Relaxed structures from a DFT study of these cases:
- C on O's site with added F near the interface of amorphous SiO2 on amorphous InGaZnO4 (model 2)
- C on O's site near the interface of amorphous SiO2 on amorphous InGaZnO4 (model 2)

They can include metastable forms and reference structures, such as a clean host or a free molecule. Learned potentials proposed many of the starting structures, and made any amorphous part.

A periodic cell (CGa20In20O149Si35Zn20, charge +3, net moment 1 μB), relaxed in r2SCAN:
245
Lattice="11 0 0 0 11 0 0 0 26.7144" pbc="T T T"
In 10.979 9.02 0.004
In 8.416 5.791 0.067
O 3.542 9.022 0.149
Zn 9.024 1.157 0.185
O 7.005 1.461 0.18
Zn 10.772 3.513 0.546
O 7.263 3.953 0.549
O 6.725 6.897 0.743
Zn 5.869 0.146 0.88
O 6.762 9.462 0.896
Ga 2.553 10.482 1.049
O 9.711 10.533 0.953
Zn 2.667 7.53 1.19
O 9.735 7.806 1.259
Zn 2.407 2.536 1.652
O 3.953 6.22 1.694
O 4.218 0.063 1.76
O 1.45 9.153 1.785
O 9.641 2.427 1.858
O 1.085 4.083 1.943
O 1.593 0.841 2.094
O 9.112 5.329 2.08
In 8.479 9.216 2.223
Zn 10.734 6.562 2.28
Zn 10.571 0.665 2.361
In 7.919 3.442 2.559
In 5.726 6.66 2.569
O 1.478 6.81 2.981
O 3.459 3.256 3.058
In 2.834 5.213 3.152
O 6.632 2.023 3.373
O 7.459 7.655 3.447
Ga 4.578 10.271 3.415
O 8.973 10.787 3.536
In 0.029 3.529 3.622
O 6.781 5.078 3.632
Ga 1.651 8.582 3.585
O 3.552 8.762 3.72
Ga 8.507 6.006 3.786
O 6.367 10.182 3.766
Zn 4.852 2.398 4.01
Zn 1.953 0.777 4.074
Ga 7.384 0.659 4.386
O 0.3 1.676 4.388
O 9.193 4.059 4.375
O 4.474 6.253 4.425
O 10.03 6.831 4.395
O 3.837 0.627 4.458
O 0.942 9.997 4.568
Zn 10.169 0.144 5.09
O 1.539 4.619 5.065
Zn 6.887 8.677 5.102
Ga 5.802 5.164 5.317
Ga 3.748 7.714 5.432
O 8.655 1.277 5.641
O 4.627 3.672 5.637
O 1.807 7.782 5.577
In 0.283 6.299 5.94
O 5.037 8.992 6.015
Ga 2.81 3.655 6.084
O 6.175 0.948 6.156
O 6.744 6.738 6.164
O 8.21 9.496 6.278
In 9.101 3.169 6.35
O 7.148 4.212 6.362
Ga 1.122 9.483 6.404
In 4.299 0.077 6.455
O 2.605 1.852 6.567
O 0.029 10.964 6.887
O 9.694 5.201 7.014
O 4.004 6.66 7.029
Zn 6.158 2.686 7.12
Zn 7.816 0.305 7.242
Ga 7.87 5.743 7.269
O 2.672 9.94 7.288
Ga 0.984 1.402 7.407
O 10.858 2.844 7.525
Zn 5.615 7.692 7.494
O 10.887 8.438 7.531
Ga 9.036 8.753 7.693
O 2.573 4.199 7.876
O 7.991 2.19 8.097
O 1.074 6.271 8.206
Zn 0.388 4.464 8.28
Ga 2.95 6.015 8.322
O 8.552 7.139 8.493
O 4.56 0.54 8.555
Zn 3.311 2.493 8.675
O 5.279 3.037 8.793
O 6.792 5.353 8.916
O 8.322 10.002 8.918
Ga 0.796 7.978 9.121
O 5.439 8.573 9.134
In 3.674 9.744 9.133
O 1.7 1.375 9.154
O 2.614 7.939 9.572
Ga 8.458 2.618 9.781
Ga 5.356 4.52 9.893
O 3.944 5.748 9.886
Ga 8.179 5.939 9.935
Zn 9.699 10.609 10.141
O 9.869 1.519 10.241
O 9.088 4.352 10.332
In 5.172 1.389 10.375
In 6.983 9.003 10.395
O 0.18 9.304 10.373
Ga 0.624 1.995 10.47
O 0.237 6.561 10.679
O 3.86 3.062 10.759
O 0.916 3.798 10.846
O 3.466 10.748 11.016
O 7.181 2.142 11.08
Ga 3.734 7.159 11.129
O 8.048 7.201 11.25
O 5.997 10.67 11.337
Ga 2.618 4.061 11.617
O 6.021 4.88 11.61
C 10.712 6.427 11.738
O 8.573 9.887 11.7
In 1.592 10.18 11.704
Zn 10.258 4.329 11.913
O 5.368 7.904 11.895
O 0.842 1.105 12.074
O 2.821 8.435 12.234
O 2.829 5.845 12.321
In 9.55 8.306 12.544
In 7.427 0.505 12.588
Zn 6.856 3.467 12.596
In 4.449 9.784 12.714
In 6.704 6.445 12.82
Zn 1.762 7.294 13.348
O 2.568 3.459 13.36
O 8.101 4.726 13.497
O 0.415 8.836 13.492
O 6.099 2.026 13.572
O 10.36 3.531 13.677
O 8.947 0.835 13.849
O 2.381 10.553 13.776
In 0.982 2.095 13.868
O 8.249 7.449 13.951
O 5.681 10.62 14.149
In 3.416 5.051 14.337
O 5.238 6.219 14.397
Si 9.141 4.134 14.633
Si 1.162 9.887 14.577
Si 5.574 1.114 14.819
O 0.107 0.067 14.945
Si 9.464 0.044 15.127
O 2.149 6.58 15.14
O 8.92 9.525 15.168
O 4.077 1.528 15.26
Si 8.17 8.124 15.441
O 8.322 3.056 15.492
O 4.04 8.251 15.639
O 1.608 2.541 15.705
O 9.783 5.164 15.722
Si 5.288 7.221 15.719
O 6.589 8.145 15.768
O 1.528 9.038 15.884
O 6.551 1.249 16.105
Si 3.112 2.427 16.188
O 3.858 3.986 16.189
Si 2.553 7.825 16.169
O 9.12 0.76 16.514
Si 7.969 1.895 16.563
O 8.895 7.367 16.637
O 5.096 6.204 16.951
Si 9.379 5.901 17.136
Si 4.641 4.744 17.481
O 3.1 1.944 17.697
O 2.593 7.52 17.718
O 5.907 3.884 17.897
O 8.185 5.113 17.877
O 8.002 2.467 18.056
O 10.561 6.149 18.194
O 0.702 0.775 18.425
Si 7.396 3.874 18.56
O 3.602 4.86 18.673
Si 1.958 1.768 18.832
O 1.348 3.196 19.265
Si 2.57 7.925 19.304
O 9.834 9.762 19.264
O 2.99 9.458 19.542
Si 10.814 0.039 19.591
Si 10.835 6.546 19.764
O 1.101 7.54 19.814
O 2.847 1.092 20.001
O 3.62 7.026 20.111
O 7.401 3.924 20.156
Si 3.766 5.431 20.202
O 9.883 1.127 20.368
O 9.643 7.415 20.442
O 0.1 5.149 20.548
Si 9.244 8.98 20.613
Si 2.523 10.622 20.585
Si 1.219 3.977 20.683
O 5.237 5.19 20.729
O 0.925 10.503 20.651
O 7.65 9.041 20.956
O 2.627 4.697 21.062
Si 6.491 4.454 21.398
Si 9.344 0.58 21.809
O 0.935 2.834 21.785
O 9.775 9.967 21.844
O 7.722 0.533 21.894
O 3.137 10.54 22.045
Si 7.185 10.006 22.209
O 5.907 3.224 22.259
O 7.3 5.511 22.272
O 5.593 9.872 22.292
O 9.994 1.495 22.968
Si 4.384 10.621 23.043
Si 0.419 2.242 23.185
O 4.902 1.096 23.436
O 9.591 4.981 23.392
O 8.819 7.409 23.368
Si 8.244 5.894 23.522
Si 5.335 2.627 23.625
O 7.778 9.72 23.703
O 1.363 1.202 24.019
O 3.978 3.372 24.181
O 0.443 3.461 24.234
O 0.928 5.994 24.259
Si 8.845 8.686 24.361
O 3.892 9.918 24.404
Si 10.759 4.888 24.474
O 6.48 2.833 24.77
O 3.196 7.34 24.799
O 10.278 9.223 24.806
O 7.544 5.649 24.93
Si 2.039 6.357 25.374
O 5.576 8.275 25.437
Si 4.001 8.636 25.359
Si 1.209 1.247 25.638
Si 3.473 3.522 25.702
O 8.163 8.196 25.789
O 2.739 4.946 25.912
O 10.233 4.913 26.036
O 10.795 1.812 26.211
O 2.397 2.339 26.242
O 1.526 10.78 26.239
Si 6.378 2.92 26.383
Si 6.732 8.232 26.527
O 1.283 7.128 26.588
O 4.764 3.183 26.684

A periodic cell (CGa20In20O149Si35Zn20, charge +3, net moment 1 μB), relaxed in r2SCAN:
245
Lattice="11 0 0 0 11 0 0 0 26.7144" pbc="T T T"
In 8.386 5.773 0.04
O 3.539 9.017 0.118
Zn 9.033 1.124 0.191
O 7.009 1.435 0.175
Zn 10.787 3.488 0.498
O 7.245 3.929 0.529
O 6.681 6.872 0.732
Zn 5.873 0.128 0.891
O 6.761 9.441 0.882
O 9.728 10.512 0.973
Zn 2.683 7.534 1.147
Ga 2.557 10.454 1.057
O 9.712 7.787 1.209
Zn 2.446 2.471 1.653
O 3.902 6.213 1.705
O 4.232 0.003 1.774
O 9.643 2.414 1.842
O 1.474 9.082 1.785
O 1.107 4.029 1.906
O 9.087 5.31 2.037
O 1.631 0.788 2.114
Zn 10.715 6.556 2.219
In 8.464 9.18 2.216
Zn 10.585 0.615 2.397
In 7.9 3.42 2.529
In 5.677 6.65 2.576
O 3.508 3.228 3.03
In 2.803 5.157 3.126
O 1.38 6.735 3.124
O 6.643 1.994 3.369
O 7.393 7.64 3.416
Ga 4.584 10.216 3.436
In 10.986 3.414 3.522
O 8.961 10.725 3.539
O 6.76 5.048 3.622
Ga 1.666 8.545 3.589
Ga 8.452 6.004 3.712
O 3.561 8.693 3.721
O 6.373 10.152 3.787
Zn 4.862 2.352 4.024
Zn 1.957 0.751 4.152
O 0.222 1.557 4.279
O 9.211 4.061 4.335
O 9.908 6.931 4.295
Ga 7.391 0.628 4.38
O 3.863 0.582 4.466
O 4.458 6.194 4.454
O 0.98 9.935 4.606
O 1.553 4.521 4.978
Zn 10.133 0.022 5.11
Zn 6.918 8.65 5.134
Ga 5.82 5.136 5.333
Ga 3.748 7.66 5.464
O 8.656 1.248 5.624
In 0.298 6.202 5.574
O 1.804 7.706 5.631
O 4.659 3.623 5.665
O 5.045 8.95 5.995
Ga 2.819 3.593 6.057
O 6.184 0.93 6.196
O 6.744 6.74 6.172
In 9.091 3.152 6.301
O 8.309 9.457 6.269
O 2.486 1.799 6.395
O 7.193 4.23 6.4
In 4.325 0.042 6.474
Ga 1.158 9.441 6.458
O 9.804 5.244 6.863
O 0.021 10.928 6.875
O 3.955 6.657 7.099
Zn 7.838 0.265 7.245
Zn 6.159 2.684 7.173
Ga 7.965 5.804 7.227
O 2.727 9.906 7.295
Ga 0.932 1.41 7.371
O 10.821 2.867 7.495
Zn 5.583 7.679 7.528
O 0.013 8.443 7.646
Ga 9.154 8.768 7.716
O 2.551 4.154 7.826
O 7.982 2.151 8.081
Zn 0.265 4.538 8.23
Ga 2.926 5.919 8.381
O 8.766 7.104 8.45
O 4.478 0.699 8.573
Zn 3.28 2.504 8.753
O 1.101 6.162 8.773
O 5.347 3.165 8.875
O 6.886 5.541 8.893
O 8.355 9.986 8.914
O 5.461 8.761 9.044
O 1.677 1.29 9.079
In 3.651 9.855 9.194
Ga 0.822 7.945 9.251
Ga 8.488 2.577 9.748
Ga 5.506 4.717 9.831
O 2.61 8.087 9.769
O 4.016 5.818 9.879
Ga 8.332 6.013 9.93
O 9.916 1.504 10.213
O 9.099 4.324 10.248
Zn 9.675 10.601 10.192
In 5.247 1.506 10.384
In 6.922 9.057 10.424
Ga 0.711 1.888 10.478
O 0.039 9.114 10.55
O 3.669 2.851 10.728
O 0.943 3.673 10.903
O 7.25 2.166 11.106
O 3.362 10.698 11.094
Ga 3.693 7.194 11.2
O 8.063 7.267 11.227
O 10.849 6.072 11.286
O 5.929 10.755 11.347
Ga 2.645 4.016 11.64
O 6.044 4.907 11.602
O 8.484 9.96 11.705
Zn 10.218 4.016 11.805
In 1.538 10.056 11.811
O 5.364 7.976 11.857
O 0.796 1.016 12.095
O 2.944 5.779 12.294
C 10.989 6.715 12.271
O 2.816 8.38 12.468
In 7.378 0.536 12.648
Zn 6.915 3.515 12.595
In 9.527 8.441 12.562
In 6.713 6.505 12.785
In 4.393 9.839 12.78
O 2.646 3.444 13.389
Zn 1.591 7.21 13.396
O 8.169 4.769 13.459
O 0.378 9.091 13.514
O 6.086 2.113 13.577
O 10.402 3.526 13.647
O 8.962 0.833 13.855
In 1.069 2.066 13.858
O 8.203 7.533 13.941
O 2.41 10.686 13.878
O 5.689 10.704 14.155
In 3.462 5.098 14.314
O 5.287 6.282 14.398
Si 9.192 4.152 14.601
Si 1.179 10.004 14.649
Si 5.558 1.202 14.828
O 0.13 0.176 15.075
Si 9.482 0.088 15.159
O 2.176 6.597 15.157
O 8.959 9.558 15.195
O 4.063 1.593 15.271
Si 8.177 8.172 15.449
O 8.35 3.086 15.46
O 4.056 8.301 15.637
O 1.598 2.623 15.706
O 9.827 5.175 15.702
Si 5.311 7.278 15.726
O 6.607 8.209 15.823
O 1.528 9.059 15.895
O 6.529 1.345 16.112
Si 3.098 2.502 16.191
O 3.864 4.046 16.189
Si 2.571 7.858 16.161
O 9.074 0.785 16.538
Si 7.965 1.954 16.554
O 8.932 7.382 16.603
O 5.102 6.257 16.953
Si 9.405 5.918 17.109
Si 4.639 4.801 17.481
O 3.089 2 17.696
O 2.616 7.544 17.712
O 5.905 3.942 17.902
O 8.192 5.161 17.852
O 8.011 2.531 18.043
O 10.58 6.154 18.179
O 0.691 0.806 18.413
Si 7.399 3.932 18.546
O 3.595 4.902 18.671
Si 1.946 1.8 18.822
O 9.828 9.781 19.244
O 1.328 3.222 19.268
Si 2.572 7.946 19.293
O 2.985 9.482 19.526
Si 10.803 0.062 19.572
Si 10.839 6.561 19.747
O 1.099 7.562 19.798
O 2.835 1.117 19.988
O 7.404 3.968 20.144
O 3.61 7.053 20.126
Si 3.754 5.457 20.204
O 9.865 1.139 20.36
O 9.64 7.428 20.416
O 0.096 5.174 20.553
Si 9.24 8.992 20.586
O 0.913 10.526 20.635
Si 2.51 10.645 20.564
Si 1.209 3.998 20.686
O 5.221 5.204 20.736
O 7.645 9.045 20.929
O 2.618 4.714 21.063
Si 6.483 4.469 21.386
Si 9.334 0.581 21.798
O 0.928 2.851 21.789
O 9.766 9.969 21.828
O 7.713 0.529 21.895
O 3.124 10.554 22.025
O 5.915 3.228 22.247
Si 7.175 9.998 22.187
O 7.29 5.528 22.26
O 5.582 9.863 22.261
O 9.989 1.489 22.961
Si 4.376 10.615 23.014
Si 0.415 2.232 23.178
O 4.904 1.084 23.412
O 9.579 4.955 23.379
O 8.838 7.39 23.367
Si 8.241 5.882 23.506
Si 5.338 2.615 23.603
O 7.756 9.691 23.683
O 1.357 1.182 24.007
O 0.435 3.441 24.243
O 3.978 3.354 24.166
O 0.917 5.976 24.252
Si 8.827 8.672 24.351
O 3.881 9.901 24.37
Si 10.747 4.869 24.462
O 6.479 2.804 24.756
O 3.181 7.321 24.793
O 10.249 9.235 24.803
O 7.526 5.629 24.906
Si 3.993 8.623 25.328
Si 2.032 6.327 25.366
O 5.565 8.26 25.416
Si 1.206 1.214 25.626
Si 3.468 3.49 25.686
O 8.141 8.167 25.773
O 2.735 4.916 25.899
O 10.217 4.9 26.023
O 10.793 1.778 26.2
O 2.396 2.303 26.227
O 1.517 10.749 26.243
Si 6.371 2.886 26.366
Si 6.713 8.209 26.517
O 1.276 7.09 26.591
O 4.757 3.144 26.668
In 10.972 9.01 26.7

A periodic cell (CGa20In20O149Si35Zn20, charge +3, net moment 1 μB), relaxed in r2SCAN:
245
Lattice="11 0 0 0 11 0 0 0 26.7144" pbc="T T T"
In 10.964 9.001 0.003
Zn 8.988 1.141 0.102
In 8.406 5.795 0.074
O 6.993 1.451 0.155
O 3.518 9.04 0.165
O 7.278 3.935 0.544
Zn 10.758 3.529 0.581
O 6.716 6.902 0.747
Zn 5.849 0.156 0.895
O 6.736 9.467 0.903
O 9.645 10.518 0.881
Ga 2.53 10.5 1.074
Zn 2.654 7.542 1.215
O 9.725 7.815 1.278
Zn 2.398 2.554 1.669
O 3.944 6.226 1.701
O 4.186 0.099 1.773
O 1.415 9.187 1.802
O 9.688 2.428 1.927
O 1.08 4.1 1.967
O 1.526 0.877 2.145
O 9.107 5.332 2.077
In 8.454 9.221 2.232
Zn 10.538 0.606 2.256
Zn 10.73 6.572 2.304
In 7.933 3.447 2.567
In 5.718 6.668 2.574
O 1.486 6.844 2.978
O 3.47 3.27 3.053
In 2.827 5.227 3.173
O 6.632 2.025 3.338
Ga 4.578 10.301 3.43
O 7.455 7.662 3.455
O 9.021 10.813 3.508
In 0.035 3.482 3.636
O 6.782 5.086 3.627
Ga 1.641 8.613 3.604
O 3.548 8.793 3.721
O 6.381 10.199 3.742
Ga 8.51 6.005 3.792
Zn 4.861 2.416 4.018
Zn 1.946 0.816 4.101
Ga 7.39 0.681 4.38
O 9.201 4.065 4.375
O 4.482 6.284 4.425
O 10.032 6.84 4.388
O 3.834 0.65 4.474
O 0.937 10.044 4.575
O 0.437 1.817 4.713
Zn 10.221 0.221 5.074
O 1.573 4.671 5.068
Zn 6.872 8.685 5.103
Ga 5.811 5.183 5.313
Ga 3.748 7.742 5.434
O 8.671 1.281 5.626
O 4.635 3.706 5.629
O 1.801 7.83 5.573
In 0.291 6.321 5.936
O 5.045 9.008 6.028
O 6.183 0.992 6.085
Ga 2.827 3.706 6.102
O 6.744 6.736 6.17
O 7.163 4.209 6.342
O 8.165 9.511 6.295
In 9.124 3.166 6.356
Ga 1.118 9.525 6.419
In 4.317 0.117 6.475
O 2.695 1.911 6.668
O 0.043 0.001 6.913
O 9.696 5.206 6.998
O 3.984 6.689 7.024
Zn 6.154 2.703 7.099
Zn 7.781 0.313 7.235
Ga 7.872 5.729 7.269
O 2.679 9.98 7.297
Ga 1.01 1.449 7.381
Zn 5.617 7.683 7.499
O 10.857 8.469 7.513
O 10.842 2.853 7.603
Ga 9.005 8.749 7.693
O 2.54 4.289 7.874
O 7.976 2.185 8.088
O 1.025 6.309 8.185
Zn 0.354 4.507 8.282
Ga 2.921 6.107 8.347
O 4.865 0.303 8.53
O 8.524 7.128 8.495
Zn 3.236 2.647 8.73
O 5.213 2.999 8.751
O 6.801 5.279 8.906
O 8.305 9.988 8.931
Ga 0.769 8.004 9.101
In 3.723 9.676 9.105
O 1.73 1.418 9.156
O 5.417 8.386 9.231
O 2.6 7.904 9.507
Ga 8.454 2.614 9.772
Ga 5.343 4.484 9.889
O 3.944 5.736 9.886
Ga 8.147 5.92 9.947
Zn 9.69 10.612 10.136
In 5.156 1.341 10.311
O 9.864 1.52 10.254
O 9.092 4.346 10.329
In 6.985 8.993 10.403
O 0.186 9.322 10.355
Ga 0.618 2.011 10.459
O 0.274 6.572 10.692
O 3.894 3.086 10.773
O 0.93 3.806 10.864
O 3.486 10.755 10.953
O 7.155 2.134 11.053
Ga 3.81 7.146 11.126
O 8.054 7.191 11.255
O 6 10.652 11.348
Ga 2.632 4.075 11.628
O 6.05 4.893 11.586
C 10.716 6.431 11.733
O 8.582 9.883 11.704
In 1.614 10.201 11.661
Zn 10.258 4.338 11.91
O 5.392 7.897 11.962
O 0.863 1.116 12.062
O 2.84 8.443 12.156
O 2.875 5.852 12.332
In 9.562 8.304 12.544
In 7.427 0.509 12.581
Zn 6.841 3.46 12.575
In 4.457 9.79 12.707
In 6.731 6.433 12.842
Zn 1.806 7.312 13.314
O 2.578 3.466 13.366
O 8.098 4.717 13.494
O 0.444 8.832 13.469
O 6.117 2.03 13.583
O 10.362 3.538 13.676
O 2.413 10.539 13.739
O 8.952 0.834 13.84
In 0.983 2.111 13.857
O 8.282 7.439 13.964
O 5.684 10.622 14.151
In 3.43 5.057 14.346
O 5.264 6.2 14.418
Si 1.187 9.889 14.546
Si 9.14 4.133 14.633
Si 5.588 1.112 14.825
O 0.128 0.069 14.909
Si 9.484 0.046 15.112
O 2.165 6.6 15.12
O 8.946 9.524 15.168
O 4.092 1.53 15.272
Si 8.195 8.123 15.448
O 8.326 3.053 15.491
O 4.065 8.249 15.642
O 1.615 2.53 15.7
O 9.778 5.163 15.726
Si 5.31 7.215 15.729
O 6.613 8.138 15.773
O 1.558 9.06 15.864
O 6.57 1.234 16.11
Si 3.116 2.426 16.19
O 3.858 3.989 16.194
Si 2.57 7.838 16.157
O 9.149 0.765 16.501
Si 7.985 1.888 16.561
O 8.914 7.372 16.651
O 5.107 6.205 16.968
Si 9.379 5.897 17.143
Si 4.646 4.742 17.485
O 3.097 1.951 17.702
O 2.59 7.528 17.706
O 5.907 3.871 17.898
O 8.178 5.112 17.879
O 8.014 2.463 18.054
O 10.559 6.131 18.207
O 0.699 0.783 18.431
Si 7.397 3.865 18.558
O 3.603 4.858 18.674
Si 1.956 1.774 18.838
O 1.346 3.202 19.277
Si 2.566 7.93 19.293
O 9.827 9.77 19.27
O 2.986 9.463 19.536
Si 10.811 0.045 19.595
Si 10.834 6.548 19.77
O 1.097 7.547 19.804
O 2.844 1.095 20.006
O 3.614 7.031 20.103
O 7.395 3.912 20.157
Si 3.769 5.437 20.199
O 9.883 1.134 20.376
O 9.644 7.421 20.448
O 0.109 5.159 20.567
Si 9.241 8.986 20.619
Si 2.52 10.622 20.585
Si 1.225 3.984 20.694
O 5.244 5.207 20.719
O 0.922 10.503 20.653
O 7.648 9.047 20.966
O 2.637 4.699 21.067
Si 6.484 4.452 21.393
Si 9.342 0.586 21.814
O 0.941 2.842 21.798
O 9.772 9.973 21.85
O 7.72 0.539 21.901
O 3.134 10.532 22.045
Si 7.183 10.013 22.218
O 5.875 3.23 22.252
O 7.299 5.496 22.277
O 5.591 9.876 22.31
O 9.991 1.502 22.975
Si 4.374 10.624 23.05
Si 0.416 2.249 23.193
O 4.885 1.103 23.436
O 9.586 4.985 23.407
O 8.795 7.41 23.368
Si 8.234 5.891 23.528
Si 5.314 2.634 23.623
O 7.781 9.732 23.712
O 1.352 1.208 24.038
O 3.958 3.374 24.19
O 0.438 3.466 24.247
O 0.919 6 24.277
Si 8.835 8.683 24.364
O 3.877 9.931 24.416
Si 10.753 4.891 24.489
O 6.467 2.844 24.762
O 3.179 7.356 24.813
O 10.278 9.202 24.802
O 7.533 5.65 24.937
Si 2.031 6.366 25.39
O 5.556 8.285 25.449
Si 3.983 8.651 25.376
Si 1.19 1.268 25.654
Si 3.465 3.532 25.714
O 8.15 8.204 25.794
O 2.736 4.957 25.924
O 10.226 4.914 26.05
O 10.768 1.828 26.222
O 2.378 2.357 26.263
O 1.502 10.809 26.273
Si 6.373 2.922 26.376
Si 6.718 8.239 26.533
O 1.274 7.135 26.606
O 4.762 3.187 26.685

A periodic cell (CGa20In20O149Si35Zn20, charge +3, net moment 1 μB), relaxed in r2SCAN:
245
Lattice="11 0 0 0 11 0 0 0 26.7144" pbc="T T T"
O 4.735 3.103 -0.001
In 8.321 5.722 0.062
O 1.29 6.969 0.075
In 10.948 9.111 0.061
Zn 8.944 1.153 0.242
O 6.957 1.414 0.203
O 3.541 9.125 0.153
Zn 10.651 3.439 0.587
O 7.21 3.928 0.576
O 6.705 6.896 0.735
O 6.788 9.46 0.918
Zn 5.843 0.113 0.975
O 9.703 10.575 1.023
Ga 2.511 10.566 1.093
Zn 2.736 7.684 1.246
O 9.808 7.827 1.304
Zn 2.287 2.631 1.673
O 3.936 6.315 1.729
Zn 10.989 6.316 1.661
O 4.176 0.094 1.811
O 9.495 2.432 1.845
O 1.448 9.179 1.797
O 0.919 4.2 1.946
O 1.546 0.908 2.102
O 9.099 5.375 2.115
In 8.516 9.22 2.254
Zn 10.487 0.764 2.46
In 7.881 3.522 2.642
In 5.741 6.709 2.581
O 3.34 3.376 3.051
O 1.28 6.795 3.074
In 2.791 5.351 3.212
O 6.54 2.108 3.39
O 7.468 7.715 3.445
Ga 4.484 10.284 3.47
Ga 1.488 8.57 3.617
O 8.867 10.837 3.563
O 6.774 5.155 3.651
O 3.418 8.79 3.727
In 0.062 3.654 3.767
Ga 8.602 6.121 3.819
O 6.28 10.242 3.779
Zn 4.73 2.451 3.973
Zn 1.857 0.79 4.115
O 0.18 1.696 4.292
Ga 7.291 0.737 4.405
O 4.406 6.322 4.412
O 3.755 0.682 4.455
O 9.223 4.2 4.498
O 0.823 10.021 4.592
O 9.719 6.966 4.979
Zn 10.037 0.175 5.128
Zn 6.868 8.756 5.092
O 1.479 4.69 5.154
Ga 5.692 5.189 5.263
Ga 3.651 7.783 5.432
O 8.585 1.434 5.612
O 4.524 3.708 5.619
O 1.722 7.831 5.62
O 4.938 9.09 5.974
Ga 2.733 3.68 6.147
O 6.568 6.843 6.133
O 6.109 1.01 6.177
In 0.226 6.351 6.172
O 8.185 9.627 6.23
O 7.01 4.263 6.337
Ga 1.023 9.506 6.449
In 4.208 0.167 6.46
O 2.457 1.865 6.461
In 9.024 3.305 6.457
O 10.922 0.008 6.907
O 3.934 6.702 7.002
Zn 7.802 0.422 7.228
Zn 6.089 2.723 7.159
Ga 7.56 5.821 7.244
O 2.59 9.997 7.28
Ga 0.873 1.477 7.383
O 10.889 3.047 7.43
Zn 5.478 7.844 7.459
O 9.352 5.399 7.55
O 10.844 8.438 7.643
Ga 9.012 8.9 7.657
O 2.64 4.182 7.963
O 7.994 2.266 8.095
O 1.045 6.187 8.203
Ga 2.953 6.064 8.353
O 4.426 0.648 8.545
Zn 0.614 4.312 8.68
O 8.193 7.594 8.699
Zn 3.309 2.48 8.783
O 5.357 3.084 8.911
O 8.358 10.248 8.855
O 6.999 5.401 8.999
O 1.603 1.432 9.106
O 5.284 8.653 9.128
In 3.523 9.798 9.122
Ga 0.697 7.866 9.281
Ga 8.809 5.832 9.425
O 2.582 7.827 9.558
Ga 8.557 2.545 9.781
O 4.082 5.723 9.833
Ga 5.592 4.621 9.878
In 7.064 8.941 10.139
Zn 9.806 10.518 10.114
O 9.334 4.172 10.21
O 9.925 1.425 10.297
O 10.505 6.673 10.277
In 5.232 1.385 10.371
O 0.367 9.396 10.424
Ga 0.648 2.001 10.53
O 3.679 2.782 10.778
O 1.002 3.871 10.759
Ga 3.914 7.156 11.037
O 3.555 10.76 11.003
O 7.265 2.104 11.072
O 6.112 10.633 11.22
O 8.543 6.547 11.284
C 9.902 6.67 11.504
Ga 2.736 4.079 11.576
O 8.588 9.678 11.609
O 5.921 4.77 11.708
O 5.673 7.812 11.724
In 1.729 10.229 11.792
Zn 10.346 4.509 11.858
O 0.945 1.155 12.124
O 2.949 5.871 12.24
O 3.083 8.435 12.195
In 7.564 0.428 12.471
Zn 6.911 3.383 12.591
In 4.677 9.739 12.596
In 6.859 6.327 12.761
In 9.729 8.444 12.789
O 2.642 3.541 13.345
Zn 1.955 7.305 13.274
O 6.215 1.89 13.518
O 0.659 8.852 13.51
O 10.439 3.6 13.601
O 8.071 4.624 13.594
O 9.083 0.628 13.771
O 2.55 10.574 13.803
In 1.065 2.198 13.863
O 8.295 7.368 13.946
O 5.779 10.516 14.138
In 3.57 5.09 14.29
O 5.347 6.289 14.357
Si 9.219 4.072 14.626
Si 1.355 9.919 14.629
Si 5.665 1.02 14.779
O 0.238 0.048 14.976
O 2.285 6.609 15.096
O 9.176 9.348 15.073
Si 9.601 10.928 15.099
O 4.183 1.501 15.226
Si 8.265 8.03 15.437
O 8.557 2.87 15.458
O 1.718 2.546 15.696
O 9.842 5.087 15.741
Si 5.415 7.232 15.719
O 4.168 8.256 15.709
O 6.705 8.178 15.799
O 1.679 9.061 15.937
O 6.628 1.195 16.071
O 3.99 3.97 16.137
Si 3.232 2.419 16.15
Si 2.673 7.812 16.175
O 9.136 0.553 16.491
Si 8.067 1.771 16.537
O 8.948 7.274 16.654
O 5.266 6.159 16.915
Si 9.458 5.818 17.161
Si 4.77 4.71 17.442
O 3.188 1.949 17.666
O 2.67 7.439 17.712
O 6.007 3.811 17.873
O 8.298 5.006 17.926
O 8.093 2.361 18.024
O 10.643 6.109 18.204
O 0.77 0.768 18.386
Si 7.484 3.758 18.561
O 3.712 4.84 18.619
Si 2.035 1.755 18.791
O 9.895 9.75 19.245
O 1.416 3.169 19.262
Si 2.658 7.882 19.286
O 3.073 9.42 19.5
Si 10.885 0.026 19.555
Si 10.92 6.526 19.769
O 1.19 7.514 19.813
O 2.925 1.061 19.948
O 3.715 6.991 20.094
O 7.454 3.773 20.162
Si 3.867 5.394 20.154
O 9.961 1.119 20.337
O 9.735 7.407 20.444
Si 2.599 10.593 20.532
O 0.191 5.133 20.563
Si 9.321 8.972 20.604
O 1.002 10.475 20.6
Si 1.308 3.957 20.678
O 5.34 5.141 20.667
O 2.731 4.66 21.02
O 7.728 9.019 20.957
Si 6.554 4.38 21.381
Si 9.403 0.581 21.774
O 1.023 2.843 21.81
O 9.851 9.973 21.825
O 7.781 0.517 21.856
O 3.211 10.52 21.991
O 7.382 5.449 22.227
Si 7.253 9.993 22.199
O 5.913 3.21 22.286
O 5.662 9.843 22.297
O 10.022 1.526 22.927
Si 4.431 10.585 23.02
Si 0.448 2.256 23.188
O 4.943 1.055 23.439
O 9.621 4.979 23.432
O 8.821 7.395 23.367
Si 8.261 5.874 23.51
Si 5.342 2.594 23.644
O 7.852 9.73 23.697
O 1.35 1.193 24.039
O 3.964 3.304 24.202
O 0.457 3.461 24.262
O 3.874 9.868 24.348
O 0.93 5.994 24.385
Si 8.872 8.662 24.373
Si 10.765 4.878 24.533
O 6.47 2.814 24.802
O 10.313 9.168 24.834
O 7.516 5.628 24.896
O 3.157 7.337 24.948
Si 3.993 8.66 25.387
Si 2.051 6.297 25.507
O 5.569 8.304 25.463
Si 1.155 1.243 25.653
Si 3.463 3.453 25.725
O 8.164 8.184 25.79
O 2.775 4.889 25.964
O 10.202 4.904 26.092
O 10.73 1.793 26.207
O 2.343 2.322 26.269
O 1.477 10.78 26.263
Si 6.347 2.87 26.416
Si 6.741 8.247 26.538
